Relaxed structures: Fm-3m BaS(100) on Fm-3m MgS(100)

5 cells of BaS(100) on 8 of MgS(100), with [031] along [001]; the film is strained by +2.6% and +2.6% in the plane and −0.7% along its normal. The learned potential PET-MAD placed the film on the substrate, for up to three pairs of terminations. DFT then relaxed up to 6 Å on each side of the interface, with the rest of the substrate held and the rest of the film rigid, and the same atoms of each slab alone.

The interface (30 Ba, 56 Mg and 86 S atoms), relaxed in r2SCAN+rVV10:
172
Lattice="7.3259 7.3259 0 -7.3259 7.3259 0 0 0 48" pbc="T T F"
S -1.833 5.491 6.668
S 1.83 5.491 6.668
S -5.496 9.154 6.668
S -1.833 9.154 6.668
S 1.83 9.153 6.668
S 5.493 9.153 6.668
S -1.833 12.817 6.668
S 1.83 12.817 6.668
Mg -0.003 3.662 6.852
Mg 3.66 3.662 6.852
Mg -3.666 7.325 6.852
Mg -0.003 7.325 6.852
Mg 3.66 7.325 6.852
Mg 7.323 7.325 6.852
Mg -0.003 10.988 6.852
Mg 3.66 10.988 6.852
Mg -1.832 1.831 9.28
Mg 1.831 1.831 9.28
Mg -5.495 5.494 9.28
Mg -1.832 5.494 9.28
Mg 1.831 5.494 9.28
Mg 5.494 5.494 9.28
Mg -1.832 9.156 9.28
Mg 1.831 9.156 9.28
S -0.001 3.66 9.36
S -3.664 7.323 9.36
S -0.001 7.323 9.36
S 3.662 7.323 9.36
S -3.664 10.986 9.36
S -0.001 10.986 9.36
S 3.662 10.986 9.36
S -0.001 14.649 9.36
Mg 0 0 11.924
S -1.831 1.832 11.924
S 1.831 1.831 11.924
Mg -3.663 3.663 11.924
Mg 0 3.663 11.924
Mg 3.663 3.663 11.924
S -5.494 5.494 11.924
S -1.831 5.494 11.924
S 1.831 5.494 11.924
S 5.494 5.494 11.924
Mg -3.663 7.326 11.924
Mg 0 7.326 11.924
Mg 3.663 7.326 11.924
S -1.832 9.157 11.924
S 1.831 9.157 11.924
Mg 0 10.989 11.924
S 0 0 14.514
Mg -1.832 1.832 14.514
Mg 1.831 1.831 14.514
S -3.663 3.663 14.514
S 0 3.663 14.514
S 3.663 3.663 14.514
Mg -5.494 5.494 14.514
Mg -1.831 5.494 14.514
Mg 1.831 5.494 14.514
Mg 5.494 5.494 14.514
S -3.663 7.326 14.514
S 0 7.326 14.514
S 3.663 7.326 14.514
Mg -1.832 9.157 14.514
Mg 1.831 9.157 14.514
S 0 10.989 14.514
Mg 0 0 17.104
S -1.831 1.832 17.104
S 1.831 1.831 17.104
Mg -3.663 3.663 17.104
Mg 0 3.663 17.104
Mg 3.663 3.663 17.104
S -5.494 5.494 17.104
S -1.831 5.494 17.104
S 1.831 5.494 17.104
S 5.494 5.494 17.104
Mg -3.663 7.326 17.104
Mg 0 7.326 17.104
Mg 3.663 7.326 17.104
S -1.832 9.157 17.104
S 1.831 9.157 17.104
Mg 0 10.989 17.104
S 0.015 0.031 19.606
S 3.646 7.297 19.606
S -0.027 3.671 19.695
Mg 1.79 5.482 19.734
Mg -5.454 5.551 19.738
Mg 1.792 9.103 19.738
Mg -5.454 9.17 19.734
Mg 5.454 9.173 19.684
S -3.638 10.982 19.691
S 0.029 10.976 19.691
S 3.635 11.004 19.695
Mg -1.793 12.807 19.681
Mg -1.856 5.561 19.78
S -0.001 7.3 19.768
S -3.661 7.354 19.768
Mg -1.806 9.092 19.779
Mg -0.019 0.08 22.01
Mg 3.68 7.246 22.011
Mg -0.132 3.609 22.17
Mg -3.533 11.042 22.161
Mg 0.086 11.01 22.163
Mg 3.575 10.975 22.17
S 5.402 9.103 22.265
S -1.741 12.874 22.258
S 1.745 1.92 22.408
S 1.919 5.407 22.409
S -5.529 5.573 22.409
S 1.865 9.085 22.41
S -1.886 5.439 22.494
S -1.775 9.219 22.491
Mg 0.098 7.149 22.886
Mg -3.755 7.511 22.885
S 0.307 6.779 25.437
S -3.949 7.898 25.437
Ba 1.844 3.679 25.499
Ba 3.33 8.168 25.547
Ba 0.361 13.84 25.549
Ba -2.513 5.058 25.648
Ba -1.125 9.623 25.643
S -0.982 2.249 25.702
S 4.674 5.111 25.705
S 1.847 11.003 25.696
Ba -1.064 2.2 28.743
S 1.844 3.679 28.686
Ba 4.752 5.157 28.744
Ba 0.385 6.622 28.689
Ba -4.024 8.061 28.688
S 3.29 8.082 28.7
S 0.398 13.927 28.7
S -2.525 5.169 28.758
S -1.113 9.514 28.754
Ba 1.844 11.004 28.754
S -1.087 2.214 31.901
Ba 1.844 3.679 31.901
Ba -2.552 5.144 31.901
S 4.774 5.144 31.901
S 0.379 6.609 31.901
S -4.017 8.074 31.901
Ba 3.309 8.074 31.901
Ba -1.087 9.54 31.901
S 1.844 11.005 31.901
Ba 0.379 13.935 31.901
Ba -1.087 2.214 35.072
S 1.844 3.679 35.072
S -2.552 5.144 35.072
Ba 4.774 5.144 35.072
Ba 0.379 6.609 35.072
Ba -4.017 8.074 35.072
S 3.309 8.074 35.072
S -1.087 9.54 35.072
Ba 1.844 11.005 35.072
S 0.379 13.935 35.072
S -1.087 2.217 38.261
Ba 1.849 3.682 38.256
Ba -2.547 5.147 38.256
S 4.774 5.147 38.261
S 0.378 6.612 38.261
S -4.017 8.078 38.261
Ba 3.314 8.077 38.256
Ba -1.081 9.543 38.256
S 1.844 11.008 38.261
Ba 0.384 13.938 38.256
Ba -1.083 2.211 41.352
S 1.847 3.677 41.361
S -2.548 5.142 41.361
Ba 4.778 5.141 41.352
Ba 0.382 6.606 41.352
Ba -4.013 8.071 41.352
S 3.313 8.073 41.361
S -1.083 9.538 41.361
Ba 1.847 11.002 41.352
S 0.382 13.933 41.361

The strained slab of Fm-3m BaS(100) alone (30 Ba and 30 S atoms), relaxed in r2SCAN+rVV10:
60
Lattice="7.3259 7.3259 0 -7.3259 7.3259 0 0 0 28.8" pbc="T T F"
S -1.086 2.215 6.525
Ba 1.845 3.677 6.527
Ba -2.551 5.142 6.527
S 4.775 5.145 6.525
S 0.379 6.61 6.525
S -4.016 8.075 6.525
Ba 3.31 8.073 6.527
Ba -1.086 9.538 6.527
S 1.845 11.006 6.525
Ba 0.38 13.933 6.527
Ba -1.089 2.216 9.63
S 1.841 3.684 9.625
S -2.555 5.149 9.625
Ba 4.772 5.146 9.63
Ba 0.377 6.611 9.63
Ba -4.019 8.076 9.63
S 3.306 8.08 9.625
S -1.089 9.545 9.625
Ba 1.842 11.007 9.63
S 0.376 13.94 9.625
S -1.09 2.216 12.815
Ba 1.841 3.681 12.815
Ba -2.555 5.146 12.815
S 4.771 5.146 12.815
S 0.375 6.611 12.815
S -4.02 8.076 12.815
Ba 3.306 8.076 12.815
Ba -1.09 9.541 12.815
S 1.841 11.007 12.815
Ba 0.376 13.937 12.815
Ba -1.09 2.216 15.986
S 1.841 3.681 15.986
S -2.555 5.146 15.986
Ba 4.771 5.146 15.986
Ba 0.375 6.611 15.986
Ba -4.02 8.076 15.986
S 3.306 8.076 15.986
S -1.09 9.541 15.986
Ba 1.841 11.007 15.986
S 0.376 13.937 15.986
S -1.09 2.219 19.175
Ba 1.846 3.684 19.17
Ba -2.55 5.149 19.17
S 4.771 5.149 19.175
S 0.375 6.614 19.175
S -4.02 8.079 19.175
Ba 3.311 8.079 19.17
Ba -1.085 9.544 19.17
S 1.841 11.01 19.175
Ba 0.381 13.94 19.17
Ba -1.086 2.213 22.266
S 1.844 3.679 22.275
S -2.551 5.144 22.275
Ba 4.775 5.143 22.266
Ba 0.379 6.608 22.266
Ba -4.016 8.073 22.266
S 3.309 8.075 22.275
S -1.086 9.54 22.275
Ba 1.844 11.004 22.266
S 0.379 13.935 22.275
